Relaxed point defects in CuBeBr3 (P42/mnm)

Each is one defect in a periodic cell, named by the atoms that it adds and removes. Nearby atoms may have rearranged, and its site needn't be the most stable one. Unless it was free, the lattice is the bulk crystal's, which may come from another functional.

Se in place of one Br atom (Be16Br47Cu16Se, charge -1), loosely relaxed in r2SCAN+rVV10:
80
Lattice="10.9832 0 0 0 10.9832 0 0 0 15.9689" pbc="T T T"
Br 6.7 4.276 0.009
Br 4.277 6.699 0.007
Br 9.758 6.7 0.014
Br 6.699 9.759 0.015
Be 0.121 0.124 1.433
Be 5.493 5.494 1.398
Be 10.955 5.468 1.41
Be 5.466 10.956 1.41
Se 1.451 1.446 2.372
Br 4.189 4.19 2.55
Br 6.812 6.811 2.541
Br 9.706 9.708 2.535
Br 6.793 1.298 2.558
Br 9.679 4.179 2.603
Br 1.299 6.796 2.556
Br 4.181 9.674 2.599
Cu 2.518 0.154 3.882
Cu 0.173 2.527 3.895
Cu 8.287 0.005 3.99
Cu 5.45 2.711 4.001
Cu 2.712 5.453 3.999
Cu 8.234 5.493 3.991
Cu 5.499 8.238 3.993
Cu 0.002 8.287 3.989
Br 9.545 1.475 5.441
Br 6.9 4.064 5.442
Br 4.065 6.902 5.442
Br 9.552 6.938 5.443
Br 1.474 9.546 5.443
Br 6.941 9.557 5.445
Br 4.046 1.411 5.472
Br 1.411 4.054 5.478
Be 2.744 2.743 6.588
Be 8.231 2.756 6.588
Be 2.756 8.229 6.591
Be 8.247 8.247 6.597
Br 1.531 1.531 7.997
Br 7.026 1.536 7.982
Br 3.957 3.955 7.997
Br 9.439 3.967 7.989
Br 1.54 7.022 7.986
Br 7.031 7.031 7.98
Br 3.967 9.437 7.99
Br 9.454 9.454 7.992
Be 2.743 2.742 9.349
Be 8.229 2.751 9.347
Be 2.753 8.227 9.351
Be 8.24 8.24 9.351
Br 4.054 1.429 10.527
Br 9.535 1.44 10.522
Br 1.431 4.053 10.526
Br 6.916 4.057 10.53
Br 4.061 6.915 10.532
Br 9.549 6.92 10.516
Br 1.439 9.534 10.521
Br 6.923 9.55 10.517
Cu 2.729 0.006 11.978
Cu 8.229 0.004 11.979
Cu 0.007 2.729 11.978
Cu 5.484 2.737 11.98
Cu 2.738 5.483 11.98
Cu 8.239 5.491 11.976
Cu 0.002 8.228 11.978
Cu 5.495 8.24 11.976
Br 1.293 1.293 13.429
Br 6.797 1.309 13.426
Br 4.179 4.177 13.433
Br 9.673 4.182 13.414
Br 1.31 6.798 13.426
Br 6.797 6.797 13.428
Br 9.646 9.647 13.4
Br 4.184 9.672 13.413
Be 5.488 5.487 14.616
Be 10.972 5.498 14.616
Be 5.498 10.972 14.616
Be 10.95 10.952 14.628
Br 9.726 1.185 15.924
Br 1.182 9.728 15.925
Br 4.289 1.185 15.962
Br 1.185 4.29 15.964

Se in place of one Br atom (Be16Br47Cu16Se, charge +1), loosely relaxed in r2SCAN+rVV10:
80
Lattice="10.9832 0 0 0 10.9832 0 0 0 15.9689" pbc="T T T"
Br 4.266 1.193 0.018
Br 1.19 4.272 0.017
Br 6.694 4.272 0.007
Br 4.268 6.697 0.002
Br 9.763 6.709 0.004
Br 6.7 9.763 0.008
Be 0.067 0.083 1.35
Be 5.473 5.48 1.367
Be 10.977 5.506 1.382
Be 5.499 10.981 1.384
Br 6.812 1.319 2.55
Br 4.156 4.167 2.541
Br 1.316 6.819 2.548
Br 6.801 6.806 2.522
Br 9.691 9.698 2.537
Se 1.313 1.347 2.571
Br 9.665 4.219 2.581
Br 4.215 9.665 2.586
Cu 2.641 0.082 3.883
Cu 0.101 2.687 3.934
Cu 5.454 2.734 3.991
Cu 2.726 5.466 3.991
Cu 8.198 5.51 4.002
Cu 5.512 8.203 4.005
Cu 10.936 8.246 3.99
Cu 8.239 10.937 3.991
Br 9.544 1.473 5.386
Br 6.896 4.068 5.445
Br 4.074 6.895 5.443
Br 1.478 9.537 5.389
Br 4.059 1.416 5.466
Br 1.411 4.095 5.492
Br 9.552 6.93 5.452
Br 6.923 9.558 5.456
Be 2.746 2.749 6.622
Be 8.236 2.769 6.608
Be 2.773 8.231 6.61
Be 8.244 8.248 6.631
Br 1.529 1.534 7.989
Br 7.043 1.531 7.969
Br 3.961 3.956 7.999
Br 9.451 3.964 7.982
Br 1.533 7.041 7.972
Br 7.029 7.031 7.987
Br 3.966 9.45 7.983
Br 9.456 9.456 7.995
Be 8.242 2.743 9.348
Be 2.748 8.24 9.348
Be 2.742 2.744 9.358
Be 8.238 8.241 9.36
Br 4.062 1.429 10.53
Br 9.544 1.434 10.537
Br 1.426 4.066 10.528
Br 6.919 4.053 10.521
Br 4.057 6.918 10.524
Br 9.545 6.913 10.526
Br 1.435 9.541 10.534
Br 6.911 9.549 10.527
Cu 8.217 0.004 11.976
Cu 5.498 2.745 11.98
Cu 10.978 2.759 11.978
Cu 2.746 5.495 11.978
Cu 8.227 5.484 11.979
Cu 0.01 8.212 11.98
Cu 5.484 8.23 11.979
Cu 2.751 10.98 11.978
Br 1.3 1.306 13.407
Br 6.789 1.304 13.434
Br 4.169 4.172 13.427
Br 9.655 4.175 13.431
Br 1.312 6.788 13.438
Br 6.792 6.795 13.43
Br 4.172 9.657 13.429
Br 9.653 9.652 13.395
Be 5.48 5.482 14.608
Be 10.967 5.483 14.616
Be 5.477 10.968 14.616
Be 10.964 10.968 14.585
Br 9.746 1.198 15.925
Br 1.196 9.763 15.934

Se in place of one Br atom (Be16Br47Cu16Se, atomic moments summing to 0.8 μB), loosely relaxed in r2SCAN+rVV10:
80
Lattice="10.9832 0 0 0 10.9832 0 0 0 15.9689" pbc="T T T"
Br 4.268 1.193 0.017
Br 1.19 4.274 0.015
Br 6.693 4.272 0.007
Br 4.268 6.695 0.004
Br 9.764 6.71 0.003
Br 6.702 9.766 0.007
Be 0.053 0.066 1.362
Be 5.476 5.481 1.377
Be 10.973 5.503 1.383
Be 5.497 10.978 1.386
Br 4.166 4.174 2.549
Br 6.805 6.805 2.52
Br 9.678 9.685 2.527
Se 1.307 1.325 2.581
Br 6.806 1.314 2.551
Br 9.649 4.226 2.572
Br 1.31 6.812 2.55
Br 4.218 9.659 2.583
Cu 2.657 0.086 3.886
Cu 0.085 2.69 3.894
Cu 5.465 2.73 3.99
Cu 2.724 5.473 3.992
Cu 8.201 5.521 4.004
Cu 5.525 8.206 4.003
Cu 10.942 8.25 3.99
Cu 8.243 10.945 3.991
Br 9.55 1.484 5.39
Br 6.9 4.069 5.444
Br 4.075 6.9 5.444
Br 1.484 9.541 5.398
Br 4.062 1.424 5.472
Br 1.412 4.078 5.48
Br 9.549 6.932 5.457
Br 6.926 9.556 5.461
Be 2.745 2.75 6.621
Be 8.234 2.771 6.604
Be 2.775 8.23 6.607
Be 8.245 8.249 6.63
Br 1.529 1.533 7.99
Br 7.041 1.533 7.969
Br 3.959 3.957 7.999
Br 9.451 3.964 7.984
Br 1.535 7.039 7.973
Br 7.029 7.031 7.989
Br 3.966 9.451 7.985
Br 9.457 9.458 7.998
Be 2.743 2.743 9.366
Be 8.238 2.747 9.357
Be 2.748 8.239 9.358
Be 8.239 8.24 9.369
Br 4.058 1.428 10.524
Br 9.541 1.436 10.528
Br 1.427 4.06 10.523
Br 6.917 4.052 10.521
Br 4.055 6.918 10.521
Br 9.546 6.915 10.525
Br 1.434 9.54 10.528
Br 6.914 9.546 10.524
Cu 8.216 0.007 11.979
Cu 5.489 2.741 11.981
Cu 10.975 2.755 11.979
Cu 2.743 5.489 11.978
Cu 8.226 5.484 11.98
Cu 0.009 8.214 11.983
Cu 5.483 8.23 11.98
Cu 2.748 10.978 11.979
Br 1.302 1.306 13.41
Br 6.787 1.31 13.437
Br 4.17 4.171 13.429
Br 9.659 4.179 13.43
Br 1.314 6.789 13.437
Br 6.793 6.796 13.431
Br 4.174 9.661 13.43
Br 9.655 9.655 13.399
Be 5.481 5.483 14.6
Be 10.971 5.486 14.605
Be 5.48 10.972 14.606
Be 10.964 10.969 14.579
Br 9.746 1.198 15.927
Br 1.197 9.763 15.935
